Relaxed structures from a DFT study of the reaction N-Hf(C5H5)(NMe2)2* + N2H4 → N-Hf(C5H5)(NMe2)(NHNH2)* + HNMe2 (co-reactant's ligand exchange; following N-H* + HfCp(NMe2)3 → N-Hf(C5H5)(NMe2)2* + HNMe2; the grafted Hf is bonded to one NH of the surface) on β-Si3N4(0001) with 6.0 NH2 and 6.0 NH per nm²

They can include metastable forms and reference structures, such as a clean host or a free molecule. Learned potentials proposed many of the starting structures, and made any amorphous part.

A slab (C9H61HfN71Si45), relaxed in r2SCAN+rVV10 with the first 60 atoms held:
187
Lattice="13.1581 0 0 -6.5791 11.3953 0 0 0 27.5" pbc="T T F"
H 10.907 0.976 6
H 6.859 1.361 6
H 1.971 1.461 6
H 4.328 4.775 6
H 0.28 5.159 6
H 8.55 5.26 6
H -2.251 8.573 6
H 6.859 8.958 6
H 1.971 9.058 6
H 4.546 1.866 6.36
H -0.657 2.727 6.36
H 9.269 3.005 6.359
H -2.033 5.664 6.36
H 5.922 6.525 6.36
H 2.689 6.803 6.359
H 4.546 9.463 6.36
H -0.657 10.323 6.36
H -3.89 10.602 6.359
N 8.772 0 7.197
Si 10.487 0.212 7.197
Si 7.731 1.379 7.197
Si 1.52 2.207 7.197
N -0.203 2.392 7.197
N 4.609 2.426 7.197
N 8.752 2.779 7.197
N 2.193 3.798 7.197
Si 3.908 4.011 7.197
Si 1.152 5.177 7.197
Si 8.099 6.006 7.197
N -1.97 6.225 7.197
N 6.376 6.191 7.197
N 2.173 6.577 7.197
N -4.386 7.597 7.197
Si -2.672 7.809 7.197
Si 7.731 8.975 7.197
Si 1.52 9.804 7.197
N -0.203 9.989 7.197
N 4.609 10.023 7.197
N -4.406 10.375 7.197
N 4.386 0 8.649
N 10.985 1.02 8.649
N 1.97 1.372 8.649
N 6.783 1.406 8.649
Si 5.059 1.591 8.649
Si -1.152 2.42 8.649
Si 9.251 3.586 8.649
N -2.193 3.799 8.649
N 4.406 4.818 8.649
N 0.203 5.205 8.649
N 8.549 5.171 8.649
Si -1.52 5.389 8.649
Si 5.427 6.218 8.649
Si 2.672 7.384 8.649
N 4.386 7.597 8.649
N -2.173 8.617 8.649
N 1.97 8.969 8.649
N 6.782 9.003 8.649
Si 5.059 9.188 8.649
Si -1.152 10.017 8.649
Si -3.908 11.183 8.649
N 8.773 0.001 10.13
Si 10.493 0.201 10.1
Si 7.738 1.391 10.102
Si 1.506 2.211 10.098
N -0.219 2.397 10.095
N 4.616 2.413 10.093
N 8.761 2.793 10.095
N 2.191 3.8 10.13
Si 3.913 3.999 10.102
Si 1.156 5.19 10.114
Si 8.084 6.006 10.101
N -1.956 6.21 10.099
N 6.361 6.192 10.094
N 2.178 6.592 10.095
N -4.384 7.596 10.132
Si -2.663 7.795 10.101
Si 7.738 8.985 10.101
Si 1.505 9.805 10.1
N -0.219 9.989 10.093
N 4.618 10.012 10.094
N -4.399 10.386 10.091
N 1.949 1.374 11.545
Si -3.915 11.198 11.55
N 4.382 -0.001 11.642
N 10.992 1.007 11.554
N 6.794 1.421 11.554
Si 5.073 1.585 11.554
Si -1.161 2.414 11.557
Si 9.248 3.605 11.555
N 4.416 4.797 11.555
N 0.225 5.225 11.586
N 8.53 5.177 11.557
Si -1.493 5.389 11.564
Si 5.412 6.206 11.554
Si 2.666 7.4 11.555
N 4.386 7.598 11.643
N -2.165 8.595 11.556
N 1.95 8.975 11.554
N 6.794 9.015 11.556
Si 5.074 9.183 11.554
Si -1.167 10.007 11.552
N -2.191 3.804 11.656
N -0.15 2.427 12.938
N 4.568 2.445 12.938
N 8.755 2.725 12.935
N 6.416 6.22 12.937
N 2.193 6.523 12.938
N -0.162 10.026 12.931
N 4.557 10.049 12.936
N -4.404 10.316 12.929
Si 10.472 0.227 13.01
Si 7.719 1.367 13.018
Si 1.55 2.207 13.009
Si 3.907 4.018 13.022
Si 8.106 6.008 13.018
N -2.022 6.248 12.954
Si -2.687 7.83 13.019
Si 7.72 8.959 13.019
Si 1.53 9.816 13.009
Si 1.165 5.161 13.068
N 8.77 0.006 13.177
N 2.205 3.792 13.172
N 8.769 7.595 13.19
H 4.139 1.82 13.621
H 9.51 2.68 13.619
H -0.502 3.074 13.639
H -2.499 5.607 13.589
H 2.961 6.487 13.607
H 6.068 6.885 13.627
H 4.138 9.416 13.616
H -3.647 10.28 13.611
H -0.501 10.704 13.613
N 10.926 1.125 14.423
N 6.726 1.295 14.429
N 2.117 1.372 14.403
N 4.339 4.909 14.433
N 8.661 5.16 14.42
H -0.515 5.872 14.352
N -2.25 8.749 14.414
N 6.722 8.895 14.429
N 2.069 8.976 14.416
H 1.798 0.419 14.512
H 11.919 1.282 14.53
H 8.331 4.211 14.529
N 0.257 5.224 14.538
H 1.71 8.038 14.526
H 6.045 2.029 14.565
H 5.314 5.102 14.607
H -1.275 8.962 14.567
H 6.054 9.64 14.562
H 1.914 1.925 15.23
H 10.534 0.74 15.273
H 7.223 1.085 15.283
H 3.848 4.636 15.274
H 8.578 5.677 15.286
H -2.731 8.522 15.271
H 7.214 8.679 15.285
H 1.984 9.5 15.276
H -2.267 6.354 15.61
H 2.776 6.863 15.697
H 10.502 3.814 16.323
H 0.329 0.876 16.483
C -1.944 5.907 16.535
H -0.991 2.04 16.628
Hf 0.365 4.813 16.558
C 2.87 6.783 16.775
N 0.925 2.855 16.95
C -2.143 4.559 16.915
C -0.021 1.759 17.04
H 3.932 6.596 16.993
H 2.569 1.526 17.124
H 2.618 7.758 17.223
N 2.039 5.72 17.294
H 2.94 3.227 17.439
H -0.878 7.581 17.546
C 2.182 2.455 17.567
C -1.208 6.552 17.552
H -0.175 1.439 18.083
C -1.535 4.375 18.18
H 2.06 2.262 18.645
C -0.96 5.604 18.573
H -1.507 3.455 18.746
C 2.306 5.528 18.709
H 3.36 5.263 18.875
H 1.703 4.717 19.125
H 2.1 6.439 19.293
H -0.423 5.789 19.491

A slab (C9H61HfN71Si45), relaxed in r2SCAN+rVV10 with the first 60 atoms held:
187
Lattice="13.1581 0 0 -6.5791 11.3953 0 0 0 27.5" pbc="T T F"
H 10.907 0.976 6
H 6.859 1.361 6
H 1.971 1.461 6
H 4.328 4.775 6
H 0.28 5.159 6
H 8.55 5.26 6
H -2.251 8.573 6
H 6.859 8.958 6
H 1.971 9.058 6
H 4.546 1.866 6.36
H -0.657 2.727 6.36
H 9.269 3.005 6.359
H -2.033 5.664 6.36
H 5.922 6.525 6.36
H 2.689 6.803 6.359
H 4.546 9.463 6.36
H -0.657 10.323 6.36
H -3.89 10.602 6.359
N 8.772 0 7.197
Si 10.487 0.212 7.197
Si 7.731 1.379 7.197
Si 1.52 2.207 7.197
N -0.203 2.392 7.197
N 4.609 2.426 7.197
N 8.752 2.779 7.197
N 2.193 3.798 7.197
Si 3.908 4.011 7.197
Si 1.152 5.177 7.197
Si 8.099 6.006 7.197
N -1.97 6.225 7.197
N 6.376 6.191 7.197
N 2.173 6.577 7.197
N -4.386 7.597 7.197
Si -2.672 7.809 7.197
Si 7.731 8.975 7.197
Si 1.52 9.804 7.197
N -0.203 9.989 7.197
N 4.609 10.023 7.197
N -4.406 10.375 7.197
N 4.386 0 8.649
N 10.985 1.02 8.649
N 1.97 1.372 8.649
N 6.783 1.406 8.649
Si 5.059 1.591 8.649
Si -1.152 2.42 8.649
Si 9.251 3.586 8.649
N -2.193 3.799 8.649
N 4.406 4.818 8.649
N 0.203 5.205 8.649
N 8.549 5.171 8.649
Si -1.52 5.389 8.649
Si 5.427 6.218 8.649
Si 2.672 7.384 8.649
N 4.386 7.597 8.649
N -2.173 8.617 8.649
N 1.97 8.969 8.649
N 6.782 9.003 8.649
Si 5.059 9.188 8.649
Si -1.152 10.017 8.649
Si -3.908 11.183 8.649
Si 10.491 0.2 10.101
Si 7.74 1.388 10.098
Si 1.505 2.208 10.101
N -0.22 2.393 10.095
N 4.612 2.412 10.089
N 8.763 2.79 10.093
N 2.191 3.8 10.133
Si 3.912 3.998 10.098
Si 1.159 5.192 10.104
Si 8.086 6.006 10.101
N -1.961 6.211 10.095
N 6.36 6.19 10.095
N 2.181 6.595 10.1
N -4.386 7.597 10.131
Si -2.664 7.797 10.101
Si 7.738 8.987 10.099
Si 1.507 9.799 10.115
N -0.218 9.985 10.095
N 4.615 10.008 10.095
N -4.401 10.388 10.092
N 2.193 11.392 10.131
N 6.791 1.424 11.543
Si 5.073 1.578 11.543
N 10.987 1.003 11.554
N 1.948 1.375 11.555
Si -1.165 2.407 11.556
Si 9.248 3.599 11.555
N 4.411 4.797 11.554
N 0.217 5.226 11.561
N 8.533 5.173 11.553
Si -1.505 5.388 11.559
Si 5.415 6.204 11.555
Si 2.663 7.405 11.565
N -2.167 8.598 11.553
N 1.943 8.974 11.585
N 6.792 9.016 11.552
Si 5.072 9.184 11.556
Si -1.159 10.003 11.558
Si -3.912 11.199 11.551
N -2.194 11.389 11.637
N -2.191 3.8 11.65
N 4.385 7.595 11.66
N -0.161 2.414 12.939
N 4.54 2.433 12.918
N 8.752 2.725 12.936
N 6.425 6.219 12.935
N -2.018 6.254 12.943
N -0.166 10.025 12.946
N 4.555 10.052 12.937
N -4.404 10.324 12.933
Si 10.467 0.234 13.019
Si 7.714 1.366 13.009
Si 1.532 2.203 13.02
Si 3.894 4.006 13.006
Si 1.142 5.155 13.025
Si 8.121 6.005 13.015
N 2.191 6.512 12.955
Si -2.683 7.828 13.016
Si 7.729 8.961 13.007
Si 1.528 9.812 13.072
N 8.764 0.01 13.18
N 2.189 3.794 13.187
N 8.77 7.596 13.177
H 4.128 1.799 13.6
H 9.505 2.671 13.621
H -0.508 3.08 13.627
H -2.445 5.621 13.619
H 2.983 6.397 13.59
H 6.105 6.918 13.603
H 4.156 9.421 13.628
H -3.643 10.267 13.611
H -0.514 10.703 13.624
H 1.889 7.986 14.322
N 10.901 1.113 14.44
N 6.679 1.313 14.385
N 2.094 1.372 14.427
N 4.369 4.89 14.409
N 0.135 5.083 14.425
N 8.68 5.176 14.425
N -2.266 8.751 14.413
N 6.727 8.899 14.416
H 6.01 2.063 14.483
H 5.354 5.095 14.502
N 1.986 8.99 14.52
H 1.792 0.418 14.561
H 11.883 1.304 14.584
H 8.373 4.223 14.556
H -0.549 5.814 14.559
H -1.293 8.985 14.554
H 6.086 9.668 14.555
H 4.61 7.366 15.183
H 10.476 0.703 15.266
H 7.158 1.13 15.252
H 2.04 1.905 15.284
H 3.986 4.545 15.278
H 0.597 4.833 15.287
H 8.612 5.709 15.281
H -2.692 8.427 15.269
H 7.229 8.672 15.263
H -0.184 7.656 16.043
C 4.258 7.531 16.187
H 2.54 6.125 16.345
Hf 2.412 9.218 16.527
H 8.634 1.574 16.631
C 3.17 6.873 16.807
H 7.498 0.221 16.906
H 5.602 9.134 16.923
C -0.325 7.96 17.083
C 4.771 8.47 17.104
N 2.955 11.112 17.138
C 8.44 0.673 17.232
H -1.373 8.274 17.203
H 10.963 1.263 17.335
N 0.585 9.026 17.435
H -0.186 7.068 17.721
H 4.995 11.035 17.663
C 10.707 0.286 17.771
C 3.031 7.39 18.121
H 8.293 1.006 18.271
C 4.016 8.382 18.303
H 10.537 0.457 18.846
H 2.284 7.096 18.843
C 0.377 9.442 18.805
H -0.621 9.885 18.94
H 1.116 10.189 19.105
H 4.158 8.982 19.189
H 0.451 8.597 19.511

A slab (C9H61HfN71Si45), relaxed in r2SCAN+rVV10 with the first 60 atoms held:
187
Lattice="13.1581 0 0 -6.5791 11.3953 0 0 0 27.5" pbc="T T F"
H 10.907 0.976 6
H 6.859 1.361 6
H 1.971 1.461 6
H 4.328 4.775 6
H 0.28 5.159 6
H 8.55 5.26 6
H -2.251 8.573 6
H 6.859 8.958 6
H 1.971 9.058 6
H 4.546 1.866 6.36
H -0.657 2.727 6.36
H 9.268 3.005 6.359
H -2.033 5.664 6.36
H 5.922 6.525 6.36
H 2.69 6.803 6.359
H 4.546 9.463 6.36
H -0.657 10.323 6.36
H -3.89 10.602 6.359
N 8.772 0 7.197
Si 10.487 0.212 7.197
Si 7.731 1.378 7.197
Si 1.52 2.207 7.197
N -0.203 2.392 7.197
N 4.609 2.426 7.197
N 8.752 2.779 7.197
N 2.193 3.798 7.197
Si 3.908 4.011 7.197
Si 1.152 5.177 7.197
Si 8.099 6.006 7.197
N -1.97 6.225 7.197
N 6.376 6.19 7.197
N 2.173 6.577 7.197
N -4.386 7.597 7.197
Si -2.672 7.809 7.197
Si 7.731 8.975 7.197
Si 1.52 9.804 7.197
N -0.203 9.989 7.197
N 4.609 10.023 7.197
N -4.406 10.375 7.197
N 4.386 0 8.649
N 10.985 1.02 8.649
N 1.97 1.372 8.649
N 6.782 1.406 8.649
Si 5.059 1.591 8.649
Si -1.152 2.42 8.649
Si 9.251 3.586 8.649
N -2.193 3.798 8.649
N 4.406 4.818 8.649
N 0.203 5.205 8.649
N 8.549 5.171 8.649
Si -1.52 5.39 8.649
Si 5.427 6.218 8.649
Si 2.672 7.384 8.649
N 4.386 7.597 8.649
N -2.173 8.617 8.649
N 1.97 8.969 8.649
N 6.782 9.003 8.649
Si 5.059 9.188 8.649
Si -1.152 10.017 8.649
Si -3.908 11.183 8.649
Si 10.49 0.199 10.098
Si 7.738 1.39 10.103
Si 1.507 2.209 10.101
N -0.216 2.393 10.091
N 4.616 2.413 10.095
N 8.761 2.791 10.093
N 2.193 3.8 10.132
Si 3.914 3.998 10.102
Si 1.16 5.192 10.102
Si 8.084 6.006 10.102
N -1.962 6.211 10.094
N 6.358 6.191 10.096
N 2.18 6.596 10.1
N -4.387 7.597 10.131
Si -2.665 7.796 10.1
Si 7.737 8.987 10.101
Si 1.506 9.801 10.115
N -0.219 9.986 10.095
N 4.613 10.007 10.095
N -4.401 10.389 10.094
N 2.192 11.393 10.13
N 10.994 1.001 11.545
N 4.385 -0.001 11.644
N 1.953 1.376 11.556
N 6.796 1.427 11.556
Si 5.077 1.585 11.555
Si -1.161 2.406 11.55
Si 9.248 3.601 11.554
N -2.19 3.796 11.642
N 4.41 4.799 11.558
N 0.218 5.224 11.557
N 8.53 5.173 11.555
Si -1.503 5.382 11.553
Si 5.413 6.206 11.556
Si 2.658 7.408 11.565
N -2.168 8.597 11.554
N 1.941 8.978 11.586
N 6.79 9.017 11.555
Si 5.068 9.183 11.557
Si -1.164 10.004 11.555
Si -3.911 11.199 11.555
N 4.38 7.596 11.656
N -0.153 2.425 12.929
N 4.562 2.446 12.937
N 8.757 2.733 12.938
N -2.024 6.241 12.932
N 6.42 6.22 12.936
N -0.167 10.034 12.938
N 4.551 10.051 12.937
N -4.401 10.317 12.936
Si 10.472 0.238 13.009
Si 7.725 1.375 13.022
Si 1.539 2.207 13.02
Si 3.902 4.017 13.019
Si 1.142 5.154 13.02
Si 8.114 6.002 13.019
N 2.18 6.52 12.954
Si -2.687 7.813 13.009
Si 7.725 8.956 13.011
Si 1.527 9.824 13.068
N 8.772 0.014 13.173
N 2.196 3.798 13.191
N 8.767 7.592 13.179
H 4.16 1.813 13.627
H 9.514 2.675 13.621
H -0.5 3.098 13.611
H -2.441 5.608 13.613
H 2.974 6.428 13.589
H 6.081 6.896 13.62
H 4.169 9.422 13.64
H -3.643 10.271 13.616
H -0.52 10.716 13.608
N 10.915 1.145 14.404
N 6.737 1.305 14.433
N 2.093 1.373 14.429
N 4.36 4.92 14.422
N 0.128 5.075 14.416
N 8.673 5.176 14.43
H 1.746 8.015 14.356
N -2.229 8.698 14.417
N 6.721 8.901 14.425
H 11.9 1.346 14.508
H 5.347 5.109 14.529
H -1.237 8.855 14.528
N 1.923 9.007 14.54
H 6.09 9.684 14.534
H 1.782 0.42 14.556
H 6.081 2.052 14.604
H 8.379 4.219 14.564
H -0.543 5.813 14.567
H 10.544 0.686 15.231
H 7.217 1.017 15.276
H 2.026 1.903 15.286
H 3.956 4.584 15.286
H 0.571 4.78 15.273
H 8.607 5.711 15.285
H -2.642 8.364 15.277
H 7.253 8.755 15.273
H 2.237 6.259 15.611
H -0.761 10.366 15.694
H 4.613 7.208 16.36
C 2.444 6.766 16.538
H 5.66 11.248 16.505
Hf 2.224 9.314 16.558
H 5.311 9.523 16.658
C -0.737 10.498 16.771
C 3.701 7.276 16.937
N 3.642 10.776 16.95
H 5.474 0.119 16.978
H 10.55 1.47 17.112
C 5.064 10.506 17.059
H -1.455 9.797 17.227
N 0.6 10.314 17.29
H 8.887 0.945 17.408
H 0.444 6.842 17.516
C 1.499 7.076 17.539
C 9.933 0.675 17.553
H 5.405 10.541 18.107
C 3.533 7.896 18.199
H 10.146 0.675 18.634
C 2.175 7.771 18.57
C 0.634 10.651 18.702
H 4.304 8.385 18.775
H 6.92 0.304 18.861
H 1.638 10.533 19.119
H -0.054 10.024 19.29
H 1.729 8.144 19.48

A slab (C9H61HfN71Si45), relaxed in r2SCAN+rVV10 with the first 60 atoms held:
187
Lattice="13.1581 0 0 -6.5791 11.3953 0 0 0 27.5" pbc="T T F"
H 10.907 0.976 6
H 6.859 1.361 6
H 1.971 1.461 6
H 4.328 4.775 6
H 0.28 5.159 6
H 8.55 5.26 6
H -2.251 8.573 6
H 6.859 8.958 6
H 1.971 9.058 6
H 4.546 1.866 6.36
H -0.657 2.727 6.36
H 9.269 3.005 6.359
H -2.033 5.664 6.36
H 5.922 6.525 6.36
H 2.689 6.803 6.359
H 4.546 9.463 6.36
H -0.657 10.323 6.36
H -3.89 10.602 6.359
N 8.772 0 7.197
Si 10.487 0.212 7.197
Si 7.731 1.379 7.197
Si 1.52 2.207 7.197
N -0.203 2.392 7.197
N 4.609 2.426 7.197
N 8.752 2.779 7.197
N 2.193 3.798 7.197
Si 3.908 4.011 7.197
Si 1.152 5.177 7.197
Si 8.099 6.006 7.197
N -1.97 6.225 7.197
N 6.376 6.191 7.197
N 2.173 6.577 7.197
N -4.386 7.597 7.197
Si -2.672 7.809 7.197
Si 7.731 8.975 7.197
Si 1.52 9.804 7.197
N -0.203 9.989 7.197
N 4.609 10.023 7.197
N -4.406 10.375 7.197
N 4.386 0 8.649
N 10.985 1.02 8.649
N 1.97 1.372 8.649
N 6.783 1.406 8.649
Si 5.059 1.591 8.649
Si -1.152 2.42 8.649
Si 9.251 3.586 8.649
N -2.193 3.799 8.649
N 4.406 4.818 8.649
N 0.203 5.205 8.649
N 8.549 5.171 8.649
Si -1.52 5.389 8.649
Si 5.427 6.218 8.649
Si 2.672 7.384 8.649
N 4.386 7.597 8.649
N -2.173 8.617 8.649
N 1.97 8.969 8.649
N 6.782 9.003 8.649
Si 5.059 9.188 8.649
Si -1.152 10.017 8.649
Si -3.908 11.183 8.649
Si 10.49 0.199 10.098
Si 7.739 1.389 10.102
Si 1.507 2.209 10.101
N -0.216 2.393 10.091
N 4.616 2.413 10.094
N 8.761 2.791 10.093
N 2.193 3.8 10.133
Si 3.914 3.998 10.101
Si 1.16 5.192 10.101
Si 8.084 6.006 10.101
N -1.962 6.211 10.093
N 6.359 6.191 10.095
N 2.179 6.596 10.099
N -4.387 7.597 10.131
Si -2.665 7.796 10.1
Si 7.737 8.987 10.1
Si 1.506 9.801 10.115
N -0.219 9.986 10.095
N 4.613 10.007 10.095
N -4.4 10.389 10.094
N 2.192 11.393 10.13
N 10.994 1.001 11.545
N 4.385 -0.001 11.643
N 1.954 1.376 11.556
N 6.796 1.426 11.556
Si 5.078 1.585 11.554
Si -1.161 2.406 11.55
Si 9.249 3.601 11.554
N -2.19 3.796 11.641
N 4.41 4.799 11.557
N 0.218 5.223 11.556
N 8.53 5.173 11.554
Si -1.503 5.381 11.552
Si 5.413 6.206 11.555
Si 2.658 7.408 11.564
N -2.168 8.597 11.554
N 1.942 8.978 11.586
N 6.79 9.016 11.554
Si 5.069 9.183 11.557
Si -1.164 10.004 11.554
Si -3.911 11.198 11.554
N 4.38 7.595 11.656
N -0.153 2.424 12.929
N 4.563 2.446 12.937
N 8.757 2.733 12.938
N -2.023 6.241 12.931
N 6.42 6.22 12.936
N -0.167 10.034 12.938
N 4.552 10.051 12.938
N -4.401 10.317 12.935
Si 10.472 0.238 13.009
Si 7.725 1.374 13.022
Si 1.539 2.207 13.019
Si 3.902 4.017 13.018
Si 1.142 5.154 13.019
Si 8.114 6.002 13.018
N 2.179 6.52 12.953
Si -2.687 7.812 13.009
Si 7.725 8.955 13.01
Si 1.527 9.824 13.068
N 8.772 0.013 13.172
N 2.196 3.797 13.19
N 8.768 7.592 13.177
H 4.161 1.813 13.627
H 9.514 2.675 13.62
H -0.5 3.097 13.611
H -2.441 5.609 13.612
H 2.973 6.428 13.589
H 6.082 6.896 13.619
H 4.168 9.422 13.639
H -3.643 10.271 13.616
H -0.52 10.717 13.607
N 10.913 1.145 14.404
N 6.738 1.305 14.433
N 2.094 1.372 14.428
N 4.359 4.921 14.421
N 0.127 5.073 14.414
N 8.673 5.176 14.429
H 1.746 8.013 14.352
N -2.229 8.699 14.416
N 6.721 8.9 14.423
H 11.898 1.346 14.511
H 5.346 5.11 14.529
H -1.237 8.856 14.527
N 1.922 9.005 14.539
H 6.088 9.681 14.531
H 1.783 0.42 14.557
H 6.082 2.052 14.606
H 8.379 4.219 14.563
H -0.544 5.811 14.567
H 10.539 0.689 15.231
H 7.218 1.014 15.274
H 2.029 1.904 15.285
H 3.954 4.587 15.286
H 0.568 4.774 15.271
H 8.607 5.711 15.284
H -2.642 8.364 15.276
H 7.252 8.755 15.273
H 2.22 6.255 15.607
H -0.767 10.377 15.692
H 4.596 7.189 16.374
C 2.424 6.758 16.537
H 5.663 11.215 16.491
Hf 2.217 9.31 16.558
H 5.297 9.493 16.637
C -0.74 10.508 16.768
C 3.68 7.262 16.944
N 3.644 10.762 16.949
H 5.476 0.13 16.978
C 5.064 10.477 17.046
H 10.577 1.45 17.129
H -1.459 9.809 17.225
N 0.597 10.319 17.285
H 8.908 0.943 17.423
H 0.419 6.844 17.502
C 1.474 7.073 17.532
C 9.951 0.658 17.564
H 5.413 10.502 18.091
C 3.508 7.882 18.206
H 10.165 0.647 18.645
C 2.147 7.763 18.568
C 0.634 10.656 18.697
H 4.277 8.365 18.789
H 6.929 0.311 18.856
H 1.636 10.529 19.115
H -0.06 10.036 19.285
H 1.696 8.137 19.475

A slab (C9H65HfN73Si45), relaxed in r2SCAN+rVV10 with the first 60 atoms held:
193
Lattice="13.1581 0 0 -6.5791 11.3953 0 0 0 27.5" pbc="T T F"
H 10.907 0.976 6
H 6.859 1.361 6
H 1.971 1.461 6
H 4.328 4.775 6
H 0.28 5.159 6
H 8.55 5.26 6
H -2.251 8.573 6
H 6.859 8.958 6
H 1.971 9.058 6
H 4.546 1.866 6.36
H -0.657 2.727 6.36
H 9.269 3.005 6.359
H -2.033 5.664 6.36
H 5.922 6.525 6.36
H 2.689 6.803 6.359
H 4.546 9.463 6.36
H -0.657 10.323 6.36
H -3.89 10.602 6.359
N 8.772 0 7.197
Si 10.487 0.212 7.197
Si 7.731 1.379 7.197
Si 1.52 2.207 7.197
N -0.203 2.392 7.197
N 4.609 2.426 7.197
N 8.752 2.779 7.197
N 2.193 3.798 7.197
Si 3.908 4.011 7.197
Si 1.152 5.177 7.197
Si 8.099 6.006 7.197
N -1.97 6.225 7.197
N 6.376 6.191 7.197
N 2.173 6.577 7.197
N -4.386 7.597 7.197
Si -2.672 7.809 7.197
Si 7.731 8.975 7.197
Si 1.52 9.804 7.197
N -0.203 9.989 7.197
N 4.609 10.023 7.197
N -4.406 10.375 7.197
N 4.386 0 8.649
N 10.985 1.02 8.649
N 1.97 1.372 8.649
N 6.783 1.406 8.649
Si 5.059 1.591 8.649
Si -1.152 2.42 8.649
Si 9.251 3.586 8.649
N -2.193 3.799 8.649
N 4.406 4.818 8.649
N 0.203 5.205 8.649
N 8.549 5.171 8.649
Si -1.52 5.389 8.649
Si 5.427 6.218 8.649
Si 2.672 7.384 8.649
N 4.386 7.597 8.649
N -2.173 8.617 8.649
N 1.97 8.969 8.649
N 6.782 9.003 8.649
Si 5.059 9.188 8.649
Si -1.152 10.017 8.649
Si -3.908 11.183 8.649
Si 10.49 0.198 10.099
Si 7.741 1.387 10.103
Si 1.506 2.209 10.1
N -0.217 2.391 10.092
N 4.62 2.415 10.094
N 8.76 2.792 10.092
N 2.193 3.8 10.131
Si 3.914 3.996 10.098
Si 1.159 5.192 10.101
Si 8.083 6.006 10.103
N -1.966 6.21 10.091
N 6.357 6.194 10.097
N 2.179 6.596 10.1
N 8.769 7.597 10.135
Si -2.666 7.797 10.101
Si 7.737 8.988 10.101
Si 1.507 9.798 10.122
N -0.218 9.981 10.094
N 4.614 10.005 10.095
N -4.398 10.387 10.091
N 2.193 11.39 10.13
N 10.992 0.997 11.547
N 1.957 1.374 11.55
Si -1.509 5.378 11.548
Si -3.896 11.204 11.541
N 4.396 0.002 11.631
N 6.804 1.427 11.557
Si 5.089 1.586 11.552
Si -1.165 2.402 11.551
Si 9.245 3.599 11.555
N 10.964 3.793 11.64
N 4.409 4.8 11.555
N 0.211 5.217 11.55
N 8.518 5.172 11.561
Si 5.407 6.209 11.552
Si 2.65 7.407 11.569
N -2.168 8.594 11.556
N 1.935 8.974 11.598
N 6.792 9.025 11.561
Si 5.067 9.185 11.559
Si -1.159 10.001 11.555
N 4.376 7.596 11.666
N -0.154 2.411 12.928
N 4.567 2.446 12.933
N 8.762 2.728 12.936
N -2.038 6.236 12.927
N 6.409 6.232 12.943
N 2.168 6.502 12.944
N -0.172 10.034 12.942
N 4.549 10.048 12.94
N -4.368 10.322 12.92
Si 10.467 0.235 13.013
Si 7.73 1.368 13.029
Si 1.536 2.194 13.016
Si 3.889 4.006 13.001
Si 1.13 5.139 13.015
Si 8.107 6.006 13.024
Si -2.691 7.812 13.012
Si 7.745 8.98 13.006
Si 1.52 9.806 13.102
N 8.771 0.001 13.176
N 2.19 3.787 13.18
N 8.758 7.597 13.184
H 4.172 1.81 13.624
H 9.518 2.676 13.62
H -0.497 3.079 13.618
H -2.463 5.6 13.601
H 2.94 6.402 13.598
H 6.075 6.937 13.596
H 4.099 9.429 13.609
H -3.611 10.273 13.601
H -0.528 10.724 13.602
N 10.916 1.14 14.403
N 6.762 1.313 14.439
N 2.104 1.367 14.422
N 4.35 4.895 14.429
N 0.109 5.049 14.4
N 8.652 5.18 14.434
H 1.669 8.005 14.403
N -2.241 8.689 14.422
N 6.773 9.043 14.448
H 11.896 1.339 14.542
H 5.352 5.038 14.495
H -0.589 5.77 14.507
H -1.254 8.863 14.546
H 6.236 9.904 14.505
H 1.815 0.41 14.555
H 6.101 2.045 14.641
H 8.389 4.218 14.583
N 1.911 8.988 14.57
H 3.992 7.32 14.981
H 10.493 0.78 15.247
H 7.199 0.924 15.267
H 2.038 1.894 15.282
H 4.017 4.42 15.261
H 0.565 4.836 15.275
H 8.691 5.711 15.291
H -2.668 8.38 15.284
H 4.944 8.593 15.28
H 7.331 8.936 15.288
H -0.532 10.251 15.517
N 4.362 7.895 15.742
H 6.015 6.746 15.829
H 2.466 5.98 16.296
H -0.047 6.92 16.357
N 5.323 7.105 16.486
H 5.539 0.131 16.613
Hf 2.263 9.148 16.645
C -0.535 10.55 16.558
H 4.821 6.295 16.83
H 9.282 0.915 17.059
H 11.058 1.046 17.129
C 2.047 6.617 17.063
C 0.722 7.113 17.09
H -1.174 9.841 17.119
N 0.812 10.61 17.074
N 3.72 10.478 17.292
H 5.837 10.509 17.328
C 10.182 0.511 17.523
H 5.123 8.961 17.791
C 4.988 10.039 17.854
C 2.732 7.151 18.182
C 0.594 7.946 18.219
H 7.055 0.826 18.412
C 0.753 11.155 18.419
H 3.763 6.986 18.455
H -0.296 8.482 18.51
H 10.149 0.748 18.599
C 1.834 7.976 18.892
H 5.075 10.336 18.911
H 1.706 11.063 18.937
H -0.007 10.639 19.032
H 2.06 8.534 19.788
